Relaxed crystal structures

Ba8Al16O31 (P312), relaxed in r2SCAN:
{"group": "P312", "cell": {"a": 10.454, "c": 8.75}, "sites": [["Ba", "1a", 0, 0, 0], ["Ba", "1b", 0, 0, 0.5], ["Ba", "3j", 0.5021, 0.4979, 0], ["Ba", "3k", 0.4936, 0.5064, 0.5], ["Al", "2h", "1/3", "2/3", 0.198], ["Al", "2i", "2/3", "1/3", 0.3427], ["Al", "6l", 0.1634, 0.3291, 0.3006], ["Al", "6l", 0.3426, 0.1708, 0.802], ["O", "1c", "1/3", "2/3", 0], ["O", "3j", 0.8147, 0.1853, 0], ["O", "3k", 0.1582, 0.8418, 0.5], ["O", "6l", 0.0022, 0.3228, 0.7558], ["O", "6l", 0.1794, 0.4999, 0.2552], ["O", "6l", 0.1811, 0.0026, 0.2362], ["O", "6l", 0.5001, 0.1791, 0.2763]]}

Zn8Al16O31 (R3m), relaxed in r2SCAN:
{"group": "R3m", "cell": {"a": 11.44, "c": 13.891}, "sites": [["Zn", "3a", 0, 0, 0.145], ["Zn", "3a", 0, 0, 0.862], ["Zn", "9b", 0.1666, -0.1666, 0.4432], ["Zn", "9b", -0.1678, 0.1678, 0.5297], ["Al", "3a", 0, 0, 0.4842], ["Al", "9b", -0.1669, 0.1669, 0.1525], ["Al", "9b", -0.0858, 0.0858, 0.319], ["Al", "9b", 0.0834, -0.0834, 0.6519], ["Al", "18c", 0.42, 0.334, 0.3209], ["O", "9b", 0.167, -0.167, 0.5831], ["O", "9b", -0.0917, 0.0917, 0.0673], ["O", "9b", 0.0731, -0.0731, 0.393], ["O", "18c", 0.0741, 0.6479, 0.3976], ["O", "3a", 0, 0, 0.7211], ["O", "9b", -0.1669, 0.1669, 0.3899], ["O", "9b", 0.0925, -0.0925, 0.9075], ["O", "9b", -0.0738, 0.0738, 0.572], ["O", "18c", 0.9285, 0.3532, 0.5748]]}

Ba8Be24O31 (P-6), relaxed in r2SCAN:
{"group": "P-6", "cell": {"a": 9.294, "c": 9.272}, "sites": [["Ba", "1b", 0, 0, 0.5], ["Ba", "3k", 0.499, 0.0004, 0.5], ["Ba", "1e", "2/3", "1/3", 0], ["Ba", "3j", 0.1675, 0.3347, 0], ["Be", "2g", 0, 0, 0.1932], ["Be", "6l", 0.4999, 0.0002, 0.1791], ["Be", "2i", "2/3", "1/3", 0.3205], ["Be", "6l", 0.1684, 0.3349, 0.3215], ["Be", "2h", "1/3", "2/3", 0.2488], ["Be", "6l", 0.3335, 0.1672, 0.2502], ["O", "3j", 0.5003, 0.0011, 0], ["O", "1f", "2/3", "1/3", 0.5], ["O", "3k", 0.1695, 0.335, 0.5], ["O", "6l", 0.1664, -0.0001, 0.2538], ["O", "6l", 0.6664, -0.0001, 0.2498], ["O", "6l", 0.1665, 0.4998, 0.2501], ["O", "6l", 0.6671, 0.5003, 0.2499]]}

Ba8Be24O31 (C2), relaxed in r2SCAN:
{"group": "C2", "cell": {"a": 16.115, "b": 9.288, "c": 9.225, "beta": 90.21}, "sites": [["Ba", "4c", 0.1659, 0, 0.7499], ["Ba", "4c", 0.1675, 0.5031, 0.7486], ["Ba", "4c", 0.4169, 0.2511, 0.7502], ["Ba", "4c", 0.4179, 0.749, 0.7522], ["Be", "2a", 0, 0.0079, 0], ["Be", "2a", 0, 0.498, 0], ["Be", "4c", 0.251, 0.2504, -0.0001], ["Be", "2b", 0, 0.0009, 0.5], ["Be", "2b", 0, 0.5008, 0.5], ["Be", "4c", 0.25, 0.2508, 0.4999], ["Be", "4c", 0.1659, -0.0001, 0.0708], ["Be", "4c", 0.167, 0.4996, 0.0708], ["Be", "4c", 0.4174, 0.2506, 0.0708], ["Be", "4c", 0.4115, 0.7514, 0.0772], ["Be", "4c", 0.1666, 0.0009, 0.4289], ["Be", "4c", 0.1667, 0.5002, 0.4276], ["Be", "4c", 0.4168, 0.2508, 0.4297], ["Be", "4c", 0.4161, 0.7517, 0.4313], ["O", "4c", 0.1667, 0.0008, 0.2499], ["O", "4c", 0.1666, 0.4997, 0.2487], ["O", "4c", 0.4168, 0.2506, 0.2502], ["O", "4c", 0.4142, 0.7535, 0.2519], ["O", "2a", 0, 0.6648, 0], ["O", "4c", 0.2504, 0.4167, -0.0004], ["O", "4c", 0.0822, 0.9178, 0.0008], ["O", "4c", 0.0831, 0.4138, -0.0019], ["O", "4c", 0.3339, 0.1665, 0.0002], ["O", "4c", 0.3324, 0.6671, 0.0009], ["O", "2b", 0, 0.1676, 0.5], ["O", "2b", 0, 0.6675, 0.5], ["O", "4c", 0.2501, 0.4174, 0.4995], ["O", "4c", 0.0832, 0.9176, 0.4996], ["O", "4c", 0.0832, 0.4177, 0.4981], ["O", "4c", 0.3333, 0.1676, 0.5009], ["O", "4c", 0.3332, 0.6676, 0.5011]]}

Ba8Al16O31 (C2), relaxed in r2SCAN:
{"group": "C2", "cell": {"a": 17.961, "b": 10.492, "c": 8.766, "beta": 90.08}, "sites": [["Ba", "4c", 0.0017, 0, 0.7562], ["Ba", "4c", 0.0054, 0.512, 0.7564], ["Ba", "4c", 0.241, 0.2634, 0.7357], ["Ba", "4c", 0.2479, 0.2626, 0.2426], ["Al", "4c", 0.0735, 0.2591, 0.5532], ["Al", "4c", 0.0827, 0.2497, 0.9475], ["Al", "4c", 0.0852, 0.7613, 0.5446], ["Al", "4c", 0.0852, 0.7612, 0.9449], ["Al", "4c", 0.1617, 0.5041, 0.0591], ["Al", "4c", 0.1653, 0.5066, 0.4444], ["Al", "4c", 0.1683, 0.0128, 0.4419], ["Al", "4c", 0.1743, 0.0064, 0.056], ["O", "2a", 0, 0.3271, 0], ["O", "2a", 0, 0.8296, 0], ["O", "2b", 0, 0.6869, 0.5], ["O", "4c", 0.0785, 0.2192, 0.7503], ["O", "4c", 0.0881, 0.773, 0.7449], ["O", "4c", 0.0891, 0.5998, 0.9912], ["O", "4c", 0.0885, 0.9181, 0.4721], ["O", "4c", 0.0929, 0.0979, 0.0305], ["O", "4c", 0.1008, 0.4217, 0.5532], ["O", "4c", 0.1424, 0.4803, 0.2527], ["O", "4c", 0.1497, 0.1741, 0.4756], ["O", "4c", 0.1595, 0.3503, 0.9787], ["O", "4c", 0.1625, 0.6704, 0.4878], ["O", "4c", 0.1617, 0.8455, 0.012], ["O", "4c", 0.1969, 0.0078, 0.2505], ["O", "4c", 0.2434, 0.9477, 0.5418], ["O", "4c", 0.25, 0.0742, 0.9596]]}

Ba4Al8O15 (P6322), relaxed in r2SCAN:
{"group": "P6_322", "cell": {"a": 10.481, "c": 8.616}, "sites": [["Ba", "2b", 0, 0, 0.25], ["Ba", "6h", 0.4906, 0.9812, 0.25], ["Al", "4f", "1/3", "2/3", 0.5917], ["Al", "12i", 0.1683, 0.3379, 0.0474], ["O", "6g", 0.1794, 0, 0], ["O", "6g", 0.6788, 0, 0], ["O", "6h", 0.1761, 0.3522, 0.25], ["O", "12i", 0.18, 0.5007, 0.9784]]}

Ba4Al8O15 (P6322), relaxed in r2SCANh:
{"group": "P6_322", "cell": {"a": 10.459, "c": 8.601}, "sites": [["Ba", "2b", 0, 0, 0.25], ["Ba", "6h", 0.4907, 0.9814, 0.25], ["Al", "4f", "1/3", "2/3", 0.5914], ["Al", "12i", 0.1683, 0.3379, 0.0476], ["O", "6g", 0.1796, 0, 0], ["O", "6g", 0.679, 0, 0], ["O", "6h", 0.176, 0.352, 0.25], ["O", "12i", 0.1801, 0.5007, 0.9787]]}

Ba8Al16O31 (P1), relaxed in r2SCAN:
{"group": "P1", "cell": {"a": 8.695, "b": 10.472, "c": 10.474, "alpha": 60.03, "beta": 89.72, "gamma": 89.73}, "sites": [["Ba", "1a", 0, 0, 0], ["Ba", "1a", 0.0012, 0.0096, 0.5087], ["Ba", "1a", 0.0076, 0.5131, 0.0124], ["Ba", "1a", 0.0114, 0.5085, 0.5005], ["Ba", "1a", 0.4992, 0.0181, 0.0022], ["Ba", "1a", 0.5005, 0.4946, 0.0009], ["Ba", "1a", 0.504, 0.0158, 0.4995], ["Ba", "1a", 0.5135, 0.5036, 0.5162], ["Al", "1a", 0.1953, 0.3496, 0.8385], ["Al", "1a", 0.1945, 0.8318, 0.3272], ["Al", "1a", 0.2032, 0.3422, 0.3385], ["Al", "1a", 0.2108, 0.8384, 0.8402], ["Al", "1a", 0.3033, 0.6828, 0.6571], ["Al", "1a", 0.304, 0.1779, 0.6753], ["Al", "1a", 0.3076, 0.168, 0.1763], ["Al", "1a", 0.3434, 0.6691, 0.1693], ["Al", "1a", 0.6618, 0.6693, 0.1671], ["Al", "1a", 0.6933, 0.6849, 0.6556], ["Al", "1a", 0.7023, 0.1736, 0.6747], ["Al", "1a", 0.7114, 0.1688, 0.1706], ["Al", "1a", 0.8011, 0.3425, 0.3375], ["Al", "1a", 0.807, 0.3515, 0.8313], ["Al", "1a", 0.8068, 0.8345, 0.8414], ["Al", "1a", 0.809, 0.8321, 0.3259], ["O", "1a", 0.0006, 0.3934, 0.8313], ["O", "1a", 0.0021, 0.3436, 0.3449], ["O", "1a", 0.0022, 0.8097, 0.292], ["O", "1a", 0.0088, 0.8305, 0.851], ["O", "1a", 0.2015, 0.8159, 0.5031], ["O", "1a", 0.22, 0.1921, 0.8208], ["O", "1a", 0.2447, 0.007, 0.1839], ["O", "1a", 0.2537, 0.1846, 0.3286], ["O", "1a", 0.2589, 0.0093, 0.6848], ["O", "1a", 0.2587, 0.3233, 0.0086], ["O", "1a", 0.2597, 0.5075, 0.1825], ["O", "1a", 0.2633, 0.3298, 0.503], ["O", "1a", 0.2666, 0.6886, 0.8194], ["O", "1a", 0.2747, 0.8257, 0.0048], ["O", "1a", 0.2791, 0.503, 0.6887], ["O", "1a", 0.2924, 0.6868, 0.3242], ["O", "1a", 0.4979, 0.7242, 0.6116], ["O", "1a", 0.5033, 0.1843, 0.6943], ["O", "1a", 0.5095, 0.1578, 0.182], ["O", "1a", 0.7041, 0.5059, 0.8083], ["O", "1a", 0.7093, 0.8253, 0.1842], ["O", "1a", 0.7369, 0.5082, 0.3214], ["O", "1a", 0.7388, 0.1867, 0.5026], ["O", "1a", 0.7416, 0.6822, 0.0042], ["O", "1a", 0.7555, 0.0038, 0.8243], ["O", "1a", 0.7586, 0.3251, 0.1828], ["O", "1a", 0.7592, 0.8266, 0.6833], ["O", "1a", 0.7609, 0.191, 0.9978], ["O", "1a", 0.7744, 0.6843, 0.5032], ["O", "1a", 0.7827, 0.3227, 0.6811], ["O", "1a", 0.784, 0.004, 0.3174]]}

Ba8Al16O31 (P312), relaxed in r2SCAN:
{"group": "P312", "cell": {"a": 5.22, "c": 35.134}, "sites": [["Ba", "1a", 0, 0, 0], ["Ba", "2g", 0, 0, 0.121], ["Ba", "2g", 0, 0, 0.2472], ["Ba", "2g", 0, 0, 0.3736], ["Ba", "1b", 0, 0, 0.5], ["Al", "2i", "2/3", "1/3", 0.0405], ["Al", "2h", "1/3", "2/3", 0.0712], ["Al", "2h", "1/3", "2/3", 0.1703], ["Al", "2i", "2/3", "1/3", 0.1976], ["Al", "2i", "2/3", "1/3", 0.2968], ["Al", "2h", "1/3", "2/3", 0.324], ["Al", "2h", "1/3", "2/3", 0.4232], ["Al", "2i", "2/3", "1/3", 0.4504], ["O", "2h", "1/3", "2/3", 0.1208], ["O", "2i", "2/3", "1/3", 0.2472], ["O", "2h", "1/3", "2/3", 0.3736], ["O", "1f", "2/3", "1/3", 0.5], ["O", "6l", 0.3609, 0.0024, 0.0574], ["O", "6l", 0.6453, -0.0001, 0.184], ["O", "6l", 0.3548, 0, 0.3104], ["O", "6l", 0.6452, 0, 0.4368]]}

Ba8Al16O31 (P1), relaxed in r2SCAN:
{"group": "P1", "cell": {"a": 10.479, "b": 9.062, "c": 8.699, "alpha": 90.27, "beta": 90.08, "gamma": 89.94}, "sites": [["Ba", "1a", 0, 0, 0.25], ["Ba", "1a", 0.5123, 0.0158, 0.2539], ["Ba", "1a", 0.2664, 0.5217, 0.2423], ["Ba", "1a", 0.7508, 0.5227, 0.2515], ["Ba", "1a", 0.0115, 0.0244, 0.7531], ["Ba", "1a", 0.5056, 0.0233, 0.7478], ["Ba", "1a", 0.2537, 0.5106, 0.7428], ["Ba", "1a", 0.7602, 0.5055, 0.7532], ["Al", "1a", 0.011, 0.3413, 0.0916], ["Al", "1a", 0.0114, 0.3429, 0.4093], ["Al", "1a", 0.51, 0.35, 0.0529], ["Al", "1a", 0.5089, 0.3542, 0.4527], ["Al", "1a", 0.2491, 0.8446, 0.0607], ["Al", "1a", 0.2481, 0.8425, 0.4514], ["Al", "1a", 0.7572, 0.8434, 0.0403], ["Al", "1a", 0.7579, 0.8469, 0.4444], ["Al", "1a", 0.2561, 0.1792, 0.5474], ["Al", "1a", 0.2582, 0.1828, 0.9512], ["Al", "1a", 0.7642, 0.1855, 0.5468], ["Al", "1a", 0.7638, 0.1809, 0.9469], ["Al", "1a", 1.006, 0.6653, 0.5573], ["Al", "1a", 1.0073, 0.6645, 0.9459], ["Al", "1a", 0.5018, 0.6899, 0.5596], ["Al", "1a", 0.4995, 0.686, 0.948], ["O", "1a", 0.5166, 0.3733, 0.2528], ["O", "1a", 0.2103, 0.835, 0.256], ["O", "1a", 0.7581, 0.8443, 0.2422], ["O", "1a", 0.2613, 0.1829, 0.7493], ["O", "1a", 0.7798, 0.1946, 0.747], ["O", "1a", 0.9986, 0.6145, 0.7513], ["O", "1a", 0.4748, 0.7243, 0.7543], ["O", "1a", 0.9187, 0.1901, 0.0217], ["O", "1a", 0.4186, 0.1921, 0.0119], ["O", "1a", 0.1707, 0.6931, 0.9789], ["O", "1a", 0.6644, 0.6909, 0.9858], ["O", "1a", 0.1661, 0.3344, 0.0087], ["O", "1a", 0.6692, 0.3321, 0.9979], ["O", "1a", 0.9165, 0.8263, -0.0213], ["O", "1a", 0.4158, 0.8239, 0.0485], ["O", "1a", 0.9405, 0.5135, 0.0425], ["O", "1a", 0.4378, 0.5087, -0.0208], ["O", "1a", 0.1888, 0.014, 0.9999], ["O", "1a", 0.6879, 0.012, 0.986], ["O", "1a", 0.0954, 0.192, 0.4928], ["O", "1a", 0.5994, 0.1978, 0.5046], ["O", "1a", 0.3493, 0.6909, 0.4794], ["O", "1a", 0.8471, 0.6943, 0.5018], ["O", "1a", 0.849, 0.3351, 0.4716], ["O", "1a", 0.3467, 0.332, 0.4922], ["O", "1a", 0.1009, 0.8255, 0.5459], ["O", "1a", 0.5977, 0.8368, 0.4985], ["O", "1a", 0.0789, 0.5145, 0.4658], ["O", "1a", 0.5736, 0.5162, 0.5325], ["O", "1a", 0.3264, 0.0105, 0.4914], ["O", "1a", 0.8289, 0.0142, 0.4957]]}
